Relaxed crystal structures

Fe6CoGe (I4/mmm), relaxed in r2SCAN:
{"group": "I4/mmm", "cell": {"a": 5.704, "c": 5.887}, "sites": [["Fe", "4c", 0, 0.5, 0], ["Fe", "8f", 0.25, 0.25, 0.25], ["Co", "2b", 0, 0, 0.5], ["Ge", "2a", 0, 0, 0]]}
